Relaxed structures from a DFT study of Sb on Sc's site in Al3Sc (Pm-3m)

They can include metastable forms and reference structures, such as a clean host or a free molecule. Learned potentials proposed many of the starting structures, and made any amorphous part.

A periodic cell (Al81SbSc26), relaxed in PBEsol:
108
Lattice="12.2129 0 0 0 12.2129 0 0 0 12.2129" pbc="T T T"
Al 6.107 -0.001 2.041
Al 4.07 2.031 2.03
Al 8.144 2.031 2.029
Al 2.033 4.069 2.03
Al 6.107 4.073 2.037
Al 10.181 4.069 2.03
Al 0.001 6.106 2.041
Al 4.075 6.106 2.037
Al 8.139 6.106 2.037
Al 2.032 8.143 2.029
Al 6.107 8.138 2.037
Al 10.181 8.143 2.029
Al -0.001 10.16 2.048
Al 4.07 10.179 2.029
Al 8.144 10.18 2.029
Al 10.16 12.21 2.05
Al -0.001 2.056 2.055
Al 2.057 12.21 2.054
Sc 0.001 -0.001 4.104
Al 2.033 2.031 4.066
Al 6.107 2.039 4.072
Al 10.181 2.031 4.067
Sc 0 4.083 4.082
Sc 4.069 4.067 4.066
Sc 8.144 4.068 4.066
Al 2.04 6.106 4.072
Al 6.107 6.105 4.078
Al 10.173 6.106 4.071
Sc 0 8.128 4.081
Sc 4.069 8.143 4.066
Sc 8.144 8.143 4.066
Al 2.032 10.179 4.067
Al 6.107 10.172 4.071
Al 10.181 10.18 4.067
Sc 4.085 12.212 4.081
Sc 8.13 12.212 4.081
Al 2.044 -0.001 6.104
Al 10.17 -0.001 6.104
Al 0 2.042 6.104
Al 4.075 2.039 6.104
Al 8.139 2.038 6.104
Al 2.04 4.074 6.104
Al 6.107 4.079 6.104
Al 10.173 4.073 6.104
Al 0 6.106 6.104
Al 4.081 6.105 6.104
Al 8.132 6.105 6.104
Al 2.04 8.137 6.104
Al 6.107 8.131 6.104
Al 10.174 8.138 6.104
Al 0.001 10.168 6.104
Al 4.075 10.172 6.104
Al 8.139 10.172 6.104
Al 6.107 12.211 6.104
Sc 0 -0.001 8.104
Al 2.033 2.031 8.141
Al 6.107 2.039 8.135
Al 10.181 2.031 8.141
Sc 0 4.083 8.126
Sc 4.069 4.067 8.141
Sc 8.144 4.068 8.141
Al 2.04 6.106 8.135
Al 6.107 6.105 8.129
Al 10.173 6.106 8.136
Sc 0 8.128 8.127
Sc 4.069 8.143 8.141
Sc 8.144 8.143 8.141
Al 2.032 10.179 8.141
Al 6.107 10.172 8.136
Al 10.181 10.179 8.14
Sc 4.085 12.212 8.126
Sc 8.13 12.212 8.126
Al 6.107 -0.001 10.166
Al 4.07 2.031 10.177
Al 8.144 2.031 10.178
Al -0.001 2.056 10.152
Al 2.033 4.069 10.177
Al 6.107 4.073 10.17
Al 10.181 4.069 10.178
Al 0.001 6.106 10.166
Al 4.075 6.106 10.17
Al 8.139 6.106 10.17
Al 2.032 8.143 10.178
Al 6.107 8.138 10.17
Al 10.181 8.143 10.178
Al -0.001 10.16 10.159
Al 4.07 10.179 10.178
Al 8.144 10.18 10.178
Al 2.057 12.21 10.153
Al 10.16 12.21 10.157
Sb 0.013 0.019 12.209
Sc 4.107 -0.001 12.21
Sc 8.107 -0.001 12.21
Al 6.107 2.042 12.21
Al 2.06 2.058 12.21
Al 10.157 2.054 12.21
Sc 0.001 4.106 12.21
Sc 4.085 4.083 12.21
Sc 8.129 4.083 12.21
Al 2.044 6.106 12.21
Al 6.107 6.106 12.21
Al 10.17 6.106 12.21
Sc 0.001 8.106 12.21
Sc 4.084 8.128 12.21
Sc 8.13 8.128 12.21
Al 2.053 10.158 12.21
Al 6.107 10.168 12.21
Al 10.164 10.162 12.21
